Relaxed crystal structures

Sn16O31 (Fmm2), relaxed in r2SCAN:
{"group": "Fmm2", "cell": {"a": 13.506, "b": 12.8, "c": 13.427}, "sites": [["Sn", "4a", 0, 0, 0.0037], ["Sn", "4a", 0, 0, 0.5], ["Sn", "8c", 0, 0.251, -0.0021], ["Sn", "8d", 0.2518, 0, 0.2491], ["Sn", "8b", 0.25, 0.25, 0.2485], ["Sn", "8c", 0, 0.1224, 0.2447], ["Sn", "8c", 0, 0.1252, 0.7507], ["Sn", "16e", 0.2504, 0.125, -0.0011], ["O", "4a", 0, 0, 0.8491], ["O", "4a", 0, 0, 0.346], ["O", "4a", 0, 0, 0.6534], ["O", "8c", 0, 0.2513, 0.1511], ["O", "8c", 0, 0.2528, 0.8446], ["O", "8d", 0.2506, 0, 0.402], ["O", "8d", 0.2501, 0, 0.0959], ["O", "8b", 0.25, 0.25, 0.4016], ["O", "8b", 0.25, 0.25, 0.0958], ["O", "16e", 0.1537, 0.124, 0.2469], ["O", "16e", 0.1525, 0.1254, 0.7497], ["O", "16e", 0.0972, 0.1255, 0.0008], ["O", "16e", 0.0973, 0.1246, 0.4991]]}

Sn13O24 (P42/m), relaxed in r2SCAN:
{"group": "P4_2/m", "cell": {"a": 17.22, "c": 3.208}, "sites": [["Sn", "4j", 0.116, 0.9216, 0], ["Sn", "4j", 0.272, 0.1537, 0], ["Sn", "4j", 0.9608, 0.6903, 0], ["Sn", "4j", 0.3453, 0.768, 0], ["Sn", "2d", 0.5, 0, 0], ["Sn", "4j", 0.1925, 0.5368, 0], ["Sn", "4j", 0.4238, 0.3844, 0], ["O", "4j", 0.2351, 0.9464, 0], ["O", "4j", 0.3888, 0.1774, 0], ["O", "4j", 0.1548, 0.1305, 0], ["O", "4j", 0.0786, 0.7141, 0], ["O", "4j", 0.8428, 0.6692, 0], ["O", "4j", 0.4626, 0.7925, 0], ["O", "4j", 0.2282, 0.7434, 0], ["O", "4j", 0.3836, 0.9756, 0], ["O", "4j", 0.3099, 0.5609, 0], ["O", "4j", 0.0747, 0.5148, 0], ["O", "4j", 0.5412, 0.4086, 0], ["O", "4j", 0.3063, 0.3608, 0]]}

Sn23O44 (P2/m), relaxed in r2SCAN:
{"group": "P2/m", "cell": {"a": 29.214, "b": 3.204, "c": 9.529, "beta": 88.76}, "sites": [["Sn", "1b", 0, 0.5, 0], ["Sn", "2m", 0.0942, 0, 0.0276], ["Sn", "2m", 0.09, 0, 0.5252], ["Sn", "2n", 0.1746, 0.5, 0.2739], ["Sn", "2n", 0.1745, 0.5, 0.7692], ["Sn", "2m", 0.2555, 0, 0.0163], ["Sn", "2m", 0.2563, 0, 0.5159], ["Sn", "2n", 0.3373, 0.5, 0.2602], ["Sn", "2n", 0.3372, 0.5, 0.7614], ["Sn", "2m", 0.4187, 0, 0.0053], ["Sn", "2m", 0.4185, 0, 0.5054], ["Sn", "2n", 0.5, 0.5, 0.2503], ["O", "2n", 0.0584, 0.5, 0.1218], ["O", "2m", 0.0349, 0, 0.9048], ["O", "2n", 0.1239, 0.5, 0.9242], ["O", "2n", 0.124, 0.5, 0.4253], ["O", "2m", 0.1426, 0, 0.1773], ["O", "2m", 0.1422, 0, 0.6767], ["O", "2m", 0.2066, 0, 0.3662], ["O", "2m", 0.2058, 0, 0.8664], ["O", "2n", 0.2237, 0.5, 0.1154], ["O", "2n", 0.2245, 0.5, 0.6143], ["O", "2n", 0.2873, 0.5, 0.9175], ["O", "2n", 0.2878, 0.5, 0.4172], ["O", "2m", 0.3054, 0, 0.1658], ["O", "2m", 0.3056, 0, 0.6665], ["O", "2m", 0.3689, 0, 0.355], ["O", "2m", 0.3689, 0, 0.8559], ["O", "2n", 0.387, 0.5, 0.104], ["O", "2n", 0.3869, 0.5, 0.6045], ["O", "2n", 0.4503, 0.5, 0.9063], ["O", "2n", 0.4502, 0.5, 0.4066], ["O", "2m", 0.4684, 0, 0.1554], ["O", "2m", 0.4683, 0, 0.6551]]}

Sn27O52 (P2/m), relaxed in r2SCAN:
{"group": "P2/m", "cell": {"a": 33.974, "b": 3.203, "c": 9.527, "beta": 88.93}, "sites": [["Sn", "1b", 0, 0.5, 0], ["Sn", "2m", 0.081, 0, 0.0285], ["Sn", "2m", 0.0774, 0, 0.5263], ["Sn", "2n", 0.1501, 0.5, 0.2757], ["Sn", "2n", 0.15, 0.5, 0.7709], ["Sn", "2m", 0.2197, 0, 0.0188], ["Sn", "2m", 0.2204, 0, 0.5184], ["Sn", "2n", 0.29, 0.5, 0.2634], ["Sn", "2n", 0.29, 0.5, 0.7646], ["Sn", "2m", 0.3601, 0, 0.0093], ["Sn", "2m", 0.3599, 0, 0.5094], ["Sn", "2n", 0.43, 0.5, 0.2548], ["Sn", "2n", 0.43, 0.5, 0.7546], ["Sn", "1d", 0.5, 0, 0], ["Sn", "1g", 0.5, 0, 0.5], ["O", "2n", 0.0502, 0.5, 0.1224], ["O", "2m", 0.03, 0, 0.9051], ["O", "2n", 0.1065, 0.5, 0.9254], ["O", "2n", 0.1066, 0.5, 0.4266], ["O", "2m", 0.1226, 0, 0.1787], ["O", "2m", 0.1223, 0, 0.6781], ["O", "2m", 0.1776, 0, 0.3684], ["O", "2m", 0.1769, 0, 0.8685], ["O", "2n", 0.1924, 0.5, 0.1177], ["O", "2n", 0.193, 0.5, 0.6165], ["O", "2n", 0.247, 0.5, 0.9202], ["O", "2n", 0.2475, 0.5, 0.4199], ["O", "2m", 0.2627, 0, 0.1688], ["O", "2m", 0.2628, 0, 0.6694], ["O", "2m", 0.3173, 0, 0.3586], ["O", "2m", 0.3172, 0, 0.8595], ["O", "2n", 0.3328, 0.5, 0.1078], ["O", "2n", 0.3327, 0.5, 0.6082], ["O", "2n", 0.3872, 0.5, 0.9106], ["O", "2n", 0.3872, 0.5, 0.4107], ["O", "2m", 0.4028, 0, 0.1596], ["O", "2m", 0.4028, 0, 0.6596], ["O", "2m", 0.4572, 0, 0.3498], ["O", "2m", 0.4572, 0, 0.8497], ["O", "2n", 0.4728, 0.5, 0.0988], ["O", "2n", 0.4728, 0.5, 0.5987]]}

Sn23O44 (C2/m), relaxed in r2SCAN:
{"group": "C2/m", "cell": {"a": 110.901, "b": 3.206, "c": 4.761, "beta": 92.21}, "sites": [["Sn", "2a", 0, 0, 0], ["Sn", "4i", 0.5215, 0, 0.5192], ["Sn", "4i", 0.0429, 0, 0.0384], ["Sn", "4i", 0.5644, 0, 0.5577], ["Sn", "4i", 0.0858, 0, 0.0769], ["Sn", "4i", 0.6073, 0, 0.5961], ["Sn", "4i", 0.1287, 0, 0.1153], ["Sn", "4i", 0.6502, 0, 0.6346], ["Sn", "4i", 0.1716, 0, 0.1538], ["Sn", "4i", 0.6931, 0, 0.6729], ["Sn", "4i", 0.2145, 0, 0.1919], ["Sn", "4i", 0.7365, 0, 0.7094], ["O", "4i", 0.5083, 0, 0.8136], ["O", "4i", 0.0131, 0, 0.3179], ["O", "4i", 0.0298, 0, 0.7205], ["O", "4i", 0.5346, 0, 0.2248], ["O", "4i", 0.5512, 0, 0.8521], ["O", "4i", 0.056, 0, 0.3564], ["O", "4i", 0.0727, 0, 0.759], ["O", "4i", 0.5775, 0, 0.2633], ["O", "4i", 0.5941, 0, 0.8905], ["O", "4i", 0.0989, 0, 0.3948], ["O", "4i", 0.1156, 0, 0.7974], ["O", "4i", 0.6204, 0, 0.3017], ["O", "4i", 0.637, 0, 0.929], ["O", "4i", 0.1418, 0, 0.4333], ["O", "4i", 0.1585, 0, 0.8358], ["O", "4i", 0.6633, 0, 0.3401], ["O", "4i", 0.68, 0, 0.9676], ["O", "4i", 0.1847, 0, 0.4717], ["O", "4i", 0.2014, 0, 0.8741], ["O", "4i", 0.7062, 0, 0.3798], ["O", "4i", 0.723, 0, 0.0055], ["O", "4i", 0.228, 0, 0.5015]]}

Sn23O44 (P2/m), relaxed in r2SCAN:
{"group": "P2/m", "cell": {"a": 55.759, "b": 3.205, "c": 4.762, "beta": 92.1}, "sites": [["Sn", "1a", 0, 0, 0], ["Sn", "2n", 0.0427, 0.5, 0.5183], ["Sn", "2m", 0.0853, 0, 0.0365], ["Sn", "2n", 0.128, 0.5, 0.5548], ["Sn", "2m", 0.1707, 0, 0.0731], ["Sn", "2n", 0.2133, 0.5, 0.5913], ["Sn", "2m", 0.256, 0, 0.1096], ["Sn", "2n", 0.2987, 0.5, 0.6279], ["Sn", "2m", 0.3413, 0, 0.146], ["Sn", "2n", 0.384, 0.5, 0.6645], ["Sn", "2m", 0.4267, 0, 0.1818], ["Sn", "2n", 0.4705, 0.5, 0.6995], ["O", "2n", 0.0166, 0.5, 0.8132], ["O", "2m", 0.0261, 0, 0.3173], ["O", "2m", 0.0592, 0, 0.7192], ["O", "2n", 0.0688, 0.5, 0.2234], ["O", "2n", 0.1019, 0.5, 0.8498], ["O", "2m", 0.1114, 0, 0.3537], ["O", "2m", 0.1446, 0, 0.7557], ["O", "2n", 0.1541, 0.5, 0.26], ["O", "2n", 0.1873, 0.5, 0.8864], ["O", "2m", 0.1968, 0, 0.3902], ["O", "2m", 0.2299, 0, 0.7922], ["O", "2n", 0.2395, 0.5, 0.2966], ["O", "2n", 0.2726, 0.5, 0.9229], ["O", "2m", 0.2821, 0, 0.4266], ["O", "2m", 0.3153, 0, 0.8289], ["O", "2n", 0.3248, 0.5, 0.3335], ["O", "2n", 0.3579, 0.5, 0.9589], ["O", "2m", 0.3676, 0, 0.4622], ["O", "2m", 0.4005, 0, 0.8668], ["O", "2n", 0.4105, 0.5, 0.3735], ["O", "2n", 0.4432, 0.5, -0.0094], ["O", "2m", 0.4542, 0, 0.4839]]}
